Relaxed surfaces of KBa7Bi3Te3 (R3)

Miller indices refer to the conventional cell with roughly a = 14.8 Å, c = 9.2 Å. A slab's termination, or an adsorbate's site, needn't be the most stable one. Unless it was free, the lattice is the bulk crystal's, which may come from another functional.

A (02-21) slab (14 Ba, 6 Bi, 2 K and 6 Te atoms), relaxed in r2SCAN+rVV10 with the first 11 atoms held:
28
Lattice="10.5074 0 0 -0.0601 10.5072 0 0 0 26.2404" pbc="T T F"
Te 2.659 1.327 11.227
Bi 7.773 4.018 11.254
Ba 6.098 0.794 11.883
Ba 4.435 4.595 12.075
Bi 5.239 7.958 12.466
Ba 8.597 7.118 13.087
Ba 1.886 8.573 13.154
Bi 1.221 5.215 13.772
Te 9.136 10.495 13.897
Ba 1.866 1.861 14.608
Ba 8.632 3.377 14.603
Ba 6.077 3.054 8.246
Bi 6.395 10.335 8.544
Te 3.847 5.532 8.807
Ba 3.309 8.927 9.316
Ba 7.095 7.171 9.398
Te -0.005 7.853 10.209
K 9.69 0.609 10.293
Ba 0.746 4.55 10.422
Te 5.247 2.422 15.296
Ba 5.897 9.493 15.479
K 4.59 5.851 15.831
Te 7.952 6.896 16.526
Bi 2.633 8.979 16.699
Ba 0.65 5.933 17.061
Ba 9.866 9.906 17.186
Bi 0.344 2.622 17.701
Ba 3.414 1.43 18.233

A (02-21) slab (14 Ba, 6 Bi, 2 K and 6 Te atoms), relaxed in r2SCAN+rVV10 with the first 11 atoms held:
28
Lattice="10.5074 0 0 -0.0601 10.5072 0 0 0 25.7778" pbc="T T F"
Bi 6.414 10.499 11.24
Te 3.882 5.271 11.364
Ba 7.059 7.144 12.076
Ba 3.319 8.661 12.071
Te 10.453 7.848 12.624
K 9.755 0.748 13.207
Ba 0.624 4.413 13.154
Te 2.659 1.327 13.949
Bi 7.773 4.018 13.975
Ba 6.098 0.794 14.604
Ba 4.435 4.595 14.796
K 4.488 5.939 8.085
Ba 5.774 9.564 8.102
Te 7.786 6.846 8.648
Bi 2.532 8.995 8.612
Ba 0.581 6.1 9.455
Ba 9.797 9.913 9.592
Bi 0.01 2.756 9.977
Ba 3.21 1.857 10.61
Ba 7.263 3.378 10.671
Bi 5.245 7.963 14.979
Ba 8.541 7.234 15.848
Ba 1.961 8.426 15.9
Bi 0.914 5.212 16.589
Te 9.703 10.455 16.65
Ba 8.554 3.088 17.188
Ba 2.067 2.099 17.25
Te 5.3 2.546 17.494

A (01-12) slab (21 Ba, 9 Bi, 3 K and 9 Te atoms), relaxed in r2SCAN+rVV10 with the first 16 atoms held:
42
Lattice="9.0823 0 0 0 14.8172 0 0 0 28.678" pbc="T T F"
Ba 7.137 2.635 12.21
Ba 2.693 4.862 12.158
K 5.643 7.409 12.537
Ba 1.126 0 12.604
Bi 3.817 1.929 13.669
Te 8.378 5.526 13.762
Bi 2.314 11.967 14.205
Te 6.855 10.225 14.305
Ba 1.1 8.482 14.363
Ba 5.512 13.794 14.392
Bi 8.25 0.921 15.327
Te 3.784 6.475 15.4
Ba 1.357 3.569 15.873
Ba 5.883 3.701 15.896
Ba 4.133 10.044 16.52
Ba 8.771 12.271 16.468
Ba 0.879 10.085 8.175
Ba 4.414 7.222 8.433
K 8.459 0.282 8.498
Bi 6.892 9.32 9.295
Te 1.952 13.034 9.469
Bi 5.388 4.423 9.841
Ba 3.906 1.258 10.086
Ba 8.451 6.122 10.119
Te 0.823 2.818 10.154
Bi 2.156 8.308 10.824
Te 6.648 14 11.131
Ba 4.341 11.149 11.235
Ba 8.773 11.218 11.656
Ba 7.146 7.397 16.957
K 2.656 0.144 17.324
Bi 0.796 9.336 17.956
Te 5.394 12.84 18.094
Bi 8.411 4.505 18.482
Ba 7.278 1.051 18.681
Te 4.019 3.112 18.705
Ba 2.366 6.337 18.69
Bi 5.046 8.371 19.784
Te 0.466 13.536 19.801
Ba 7.461 10.814 20.009
Ba 2.891 11.205 20.004
Ba 5.979 5.147 20.574

A (3-1-21) slab (21 Ba, 9 Bi, 3 K and 9 Te atoms), relaxed in r2SCAN+rVV10 with the first 14 atoms held:
42
Lattice="9.0823 0 0 0.0695 14.902 0 0 0 28.3733" pbc="T T F"
K 2.638 6.42 12.208
Ba 7.178 8.538 12.185
Ba 8.887 0.012 12.81
Ba 4.431 14.829 12.913
Bi 6.891 12.101 13.241
Bi 2.314 2.711 13.368
Ba 8.771 4.825 14.23
Te 0.78 8.44 14.442
Ba 4.199 10.218 14.385
Te 5.374 6.547 14.451
Te 6.855 1.932 14.93
Bi 2.241 13.038 14.939
Ba 4.133 3.763 16.188
Ba 8.585 11.26 16.161
K 9.081 13.274 8.047
Ba 4.424 1.489 8.133
Ba 5.941 7.256 8.616
Bi 3.606 4.645 8.784
Ba 1.394 7.489 8.795
Bi 8.168 10.047 8.914
Te 6.95 0.721 10.04
Te 2.552 14.223 9.992
Ba 5.632 12.089 10.054
Ba 0.954 2.825 10.156
Bi 8.227 5.638 10.652
Te 3.841 9.214 10.671
Ba 1.119 11.162 11.803
Ba 5.488 3.828 11.852
Ba 1.123 1.136 16.464
K 5.761 13.869 16.453
Ba 7.437 7.353 17.49
Ba 2.925 7.556 17.532
Bi 0.744 4.562 17.556
Bi 5.319 10.342 17.649
Ba 2.642 12.483 18.469
Te 3.873 0.925 18.608
Ba 7.049 2.544 18.647
Te 8.522 14.07 18.705
Te 0.693 9.631 19.103
Bi 5.218 5.402 19.206
Ba 2.641 3.637 20.187
Ba 7.222 11.363 20.154

A (4-3-11) slab (28 Ba, 12 Bi, 4 K and 12 Te atoms), relaxed in r2SCAN+rVV10 with the first 24 atoms held:
56
Lattice="10.5074 0 0 5.1336 16.6417 0 0 0 28.1067" pbc="T T F"
Te 9.076 12.49 11.491
K 4.441 7.617 11.812
Bi 10.493 3.863 12.649
Te 7.853 7.931 12.698
Ba 12.253 14.043 12.758
Ba 5.817 11.111 12.918
Bi 6.474 0.848 13.023
Ba 3.343 2.87 12.974
Ba 11.291 7.219 13.152
Ba 8.512 15.483 13.232
Ba 7.139 4.229 13.496
Te 5.139 14.537 13.5
Bi 12.967 10.476 13.573
Ba 9.628 10.765 14.534
Te 3.882 5.818 14.808
K 9.755 0.945 15.129
Te 2.659 1.26 16.015
Bi 10.433 13.833 15.966
Ba 7.059 7.371 16.075
Ba 11.131 4.439 16.235
Bi 6.414 10.818 16.34
Ba 13.791 12.84 16.291
Ba 6.098 0.547 16.469
Ba 3.319 8.812 16.549
Ba 4.004 7.406 8.082
Te 8.947 2.627 8.396
K 9.746 14.366 8.652
Ba 1.566 3.669 9.339
Bi 5.317 10.299 9.27
Bi 11.421 7.525 9.443
Te 13.015 14.563 9.462
Ba 5.962 1.353 9.625
Ba 8.566 9.6 9.861
Ba 5.813 13.85 9.939
Ba 8.513 5.457 10.021
Bi 2.578 0.317 10.075
Te 4.991 4.709 10.115
Ba 12.554 10.933 10.135
Ba 9.674 0.745 11.176
Bi 7.745 3.843 16.843
Te 10.451 7.851 16.837
Ba 7.098 14.234 16.849
Te 14.421 15.754 18.076
Ba 4.447 4.101 18.165
K 9.497 10.959 18.39
Te 12.83 10.995 19.213
Bi 5.433 7.361 19.287
Ba 8.687 6.098 19.37
Ba 2.175 0.488 19.605
Ba 8.685 1.992 19.604
Ba 11.192 14.31 19.562
Bi 11.581 4.132 19.792
Ba 5.687 10.963 19.779
Te 5.453 1.163 19.868
Bi 7.869 13.69 20.131
Ba 12.715 7.504 20.166

A (10-10) slab (21 Ba, 9 Bi, 3 K and 9 Te atoms), relaxed in r2SCAN+rVV10 with the first 18 atoms held:
42
Lattice="9.1515 0 0 0 14.8172 0 0 0 28.4991" pbc="T T F"
Ba 6.508 3.839 12.044
Ba 1.948 11.117 12.022
Ba 0.407 1.023 12.177
Ba 4.999 13.744 12.309
Ba 3.351 7.409 12.924
K 7.855 7.409 12.924
Te 0.777 4.593 13.471
Bi 5.258 10.258 13.505
Ba 8.049 12.182 14.441
Bi 2.208 13.896 14.442
Te 6.878 0.934 14.489
Ba 3.457 2.546 14.55
Bi 5.258 5.48 15.101
Te 0.777 9.291 15.089
Ba 8.049 3.708 16.299
Ba 3.457 11.248 16.322
Ba 6.508 8.432 16.455
Ba 1.948 6.336 16.586
Ba 7.644 5.913 8.117
Ba 3.058 8.985 8.242
K 1.669 14.672 8.708
Ba 6.316 0.178 8.831
Bi 8.502 2.824 9.068
Te 4.017 12.085 9.095
Bi 4.986 6.762 9.881
Te 0.5 8.008 10.028
Ba 2.065 4.617 10.256
Ba 6.628 10.087 10.333
Bi 8.341 12.986 10.71
Te 3.889 1.808 10.792
Bi 2.262 2.974 17.738
Te 6.931 11.816 17.677
Ba 0.292 14.742 17.651
K 4.674 0.116 17.818
Te 3.769 8.316 18.644
Ba 5.123 4.89 18.779
Bi 8.276 6.57 18.75
Ba 0.534 9.819 18.851
Te 7.052 2.055 19.225
Bi 2.346 12.664 19.43
Ba 0.37 3.882 20.332
Ba 4.988 10.968 20.281

A (11-20) slab (28 Ba, 12 Bi, 4 K and 12 Te atoms), relaxed in r2SCAN+rVV10 with the first 26 atoms held:
56
Lattice="9.1515 0 0 3.0505 17.1094 0 0 0 30.6172" pbc="T T F"
Ba 8.049 4.893 12.353
Ba 4.999 13.447 12.353
Bi 5.258 2.759 12.505
Bi 2.208 11.314 12.505
Ba 3.351 0 13.426
K 7.855 0 13.426
K 4.805 8.555 13.426
Ba 9.452 8.555 13.426
Te 0.777 2.712 14.36
Ba 3.457 5.024 14.449
Te 6.878 11.267 14.36
Ba 9.558 13.579 14.449
Te 6.878 6.39 15.309
Te 3.827 14.945 15.309
Ba 6.508 2.651 15.973
Ba 3.457 11.206 15.973
Bi 2.208 7.973 16.276
Bi 8.309 16.528 16.276
Ba 1.948 0.902 17.134
Ba 8.049 9.457 17.134
Ba 9.558 5.157 17.266
Ba 6.508 13.712 17.266
Te 3.827 3.73 18.019
Te 9.928 12.284 18.019
Ba 4.999 7.038 18.2
Ba 11.1 15.592 18.2
Te 3.939 1.802 8.114
Ba 6.239 15.622 8.64
Ba 9.337 6.795 8.713
Bi 5.152 12.332 8.891
Bi 8.28 3.789 8.955
Ba 5.06 4.799 9.53
Ba 11.265 13.731 9.795
Ba 6.658 0.945 9.897
Ba 3.827 9.422 10.005
Ba 1.91 2.672 10.651
Te 6.925 7.997 10.748
Ba 7.901 11.367 10.832
Te 3.794 16.474 10.837
Bi 2.318 6.451 11.353
Bi 8.339 14.909 11.366
Bi 5.269 10.707 19.034
Bi 8.273 2.167 19.07
Ba 1.939 9.055 19.651
Bi 5.248 15.488 19.8
Bi 8.249 7.041 19.893
Ba 5.048 0.423 20.005
Ba 3.282 12.988 20.735
K 7.786 13.178 20.843
Ba 5.903 4.249 20.909
K 1.566 4.531 20.986
Te 3.827 6.997 21.539
Te 10.227 15.319 21.641
Ba 0.623 0.56 21.819
Ba 6.356 8.97 21.752
Te 3.597 2.209 22.409

A (3-2-12) slab (28 Ba, 12 Bi, 4 K and 12 Te atoms), relaxed in r2SCAN+rVV10 with the first 23 atoms held:
56
Lattice="10.5074 0 0 -5.1937 16.5851 0 0 0 28.1605" pbc="T T F"
Te -1.251 12.497 11.6
Ba 3.439 7.605 11.927
Te 7.973 3.758 12.824
Te 0.065 7.877 12.872
Ba 5.997 13.93 12.972
K 4.561 2.873 13.143
Bi 1.281 0.768 13.25
Ba 2.006 11.192 13.195
Ba -0.699 15.547 13.31
Ba 7.179 7.137 13.37
Ba 0.904 4.215 13.535
Bi 5.359 10.347 13.565
Bi 2.64 14.587 13.604
Ba -1.79 10.676 14.557
Te 4.002 5.878 14.928
Ba 8.692 0.986 15.255
Te 5.319 1.258 16.2
Te -2.474 13.724 16.153
Ba 0.744 7.311 16.3
Ba 7.259 4.573 16.523
K 4.621 12.839 16.471
Ba 4.555 8.928 16.639
Bi 1.341 10.734 16.578
Ba 3.87 7.383 8.018
Te 9.289 2.636 8.539
Ba -1.919 14.304 8.878
Te 2.653 10.236 9.538
Ba 6.163 3.7 9.585
Te 5.372 14.452 9.554
Bi 6.794 7.453 9.685
Ba 1.863 1.538 9.815
Bi 5.226 0.185 9.975
Bi 2.773 4.843 10.022
K -0.639 9.501 9.951
Ba -0.714 5.504 10.095
Ba 2.054 13.727 10.206
Ba 5.969 10.835 10.275
Ba 8.686 0.685 11.224
Ba 1.955 0.537 16.731
Bi 0.146 3.739 16.814
Bi 7.896 7.974 16.959
Ba 0.933 14.252 17.002
Te 4.001 15.757 18.155
Ba 3.442 4.078 18.343
Ba -1.715 11.102 18.452
Te 2.64 7.402 19.332
Te 5.57 11.047 19.51
K -0.595 6.03 19.695
Ba 9.719 2.09 19.753
Ba 5.713 0.603 19.868
Bi 6.77 4.119 19.929
Ba 2.25 10.943 19.934
Ba -3.482 14.479 19.986
Bi 2.44 1.256 20.142
Ba 5.949 7.464 20.089
Bi -0.085 13.558 20.244

A (21-31) slab (21 Ba, 9 Bi, 3 K and 9 Te atoms), relaxed in r2SCAN+rVV10 with the first 18 atoms held:
42
Lattice="9.0823 0 0 -0.0695 14.902 0 0 0 28.368" pbc="T T F"
Ba 7.108 7.431 11.848
Ba 2.693 0.066 11.897
Ba 8.516 2.625 12.187
Ba 4.13 4.684 12.185
Ba 1.288 11.102 12.622
Ba 5.813 11.147 12.747
Te 3.781 8.348 13.332
Te 8.309 13.906 13.271
K 5.643 1.003 14.295
Bi 2.172 2.779 14.339
Ba 1.059 6.336 14.276
Bi 6.821 4.719 14.388
Bi 8.323 9.301 14.794
Te 3.715 12.956 14.908
Ba 1.03 14.854 16.133
Ba 5.697 7.488 16.183
Ba 2.438 10.047 16.472
Ba 7.134 12.107 16.471
Ba 5.619 9.716 8.14
Ba 1.277 12.63 8.053
Ba 2.836 3.576 8.615
Ba 7.368 3.879 8.567
Te 0.533 1.03 8.901
Te 5.038 6.383 8.899
Bi 8.317 10.522 9.837
K 2.271 8.364 10.022
Bi 3.835 11.985 9.993
Ba 6.883 13.921 10.05
Bi 5.251 1.964 10.349
Te 0.659 5.405 10.511
Ba 4.401 3.514 17.218
Ba 8.916 3.755 17.377
Te 6.802 0.717 17.496
Te 2.264 6.546 17.452
Bi 5.211 10.236 18.624
Bi 0.767 12.116 18.605
Ba 3.927 13.595 18.77
K 8.471 8.679 18.895
Te 6.589 5.62 19.047
Bi 2.178 1.69 19.081
Ba 4.1 7.458 20.087
Ba 8.626 14.807 20.161

A (13-41) slab (28 Ba, 12 Bi, 4 K and 12 Te atoms), relaxed in r2SCAN+rVV10 with the first 23 atoms held:
56
Lattice="10.5074 0 0 5.1336 16.6417 0 0 0 28.2257" pbc="T T F"
Ba 13.791 13.795 11.548
Te 9.136 7.44 11.689
Ba 3.379 1.188 11.809
Ba 6.038 9.606 11.806
Te 13.107 10.398 12.1
Bi 10.433 14.653 12.144
Ba 9.688 3.974 12.151
Ba 7.079 14.199 12.947
Bi 6.474 2.565 13.283
Ba 12.313 7.368 13.692
Te 5.199 7.074 14.534
K 9.755 0.945 14.631
Bi 7.713 11.237 14.657
Ba 11.071 12.142 14.768
Ba 3.343 3.825 14.865
Te 14.33 14.112 15.006
Ba 8.572 7.86 15.126
Ba 11.231 16.278 15.123
Te 2.659 0.428 15.417
Bi 10.493 4.683 15.461
Ba 4.375 10.645 15.468
Ba 7.139 4.229 16.264
Bi 11.668 9.237 16.6
K 4.971 4.255 7.752
Te 10.735 10.176 8.044
Bi 13.136 14.573 8.144
Ba 3.634 11.187 8.231
Ba 8.346 7.654 8.324
Te 3.688 0.761 8.358
Ba 5.875 15.307 8.374
Ba 9.895 13.708 8.717
Ba 0.945 2.781 8.826
Bi 5.059 7.847 8.825
Te 8.259 4.069 8.881
Ba 12.347 7.761 9.798
Ba 7.074 0.748 9.966
Bi 6.563 12.478 9.985
Te 10.474 0.468 11.258
Bi 2.501 4.594 11.301
K 9.711 10.932 11.317
Ba 5.906 5.471 11.417
Ba 6.945 14.042 17.031
K 4.624 7.706 18.022
Te 10.449 13.636 17.95
Ba 11.097 2.111 18.08
Ba 8.293 10.477 18.152
Bi 7.579 1.48 18.255
Ba 11.235 6.299 18.255
Te 3.637 4.19 18.492
Ba 13.91 14.816 18.618
Ba 4.252 0.365 18.737
Te 7.901 6.883 18.715
Bi 5.044 11.426 18.809
Ba 12.349 11.077 19.318
Bi 6.37 15.985 19.799
Ba 6.563 4.085 20.131
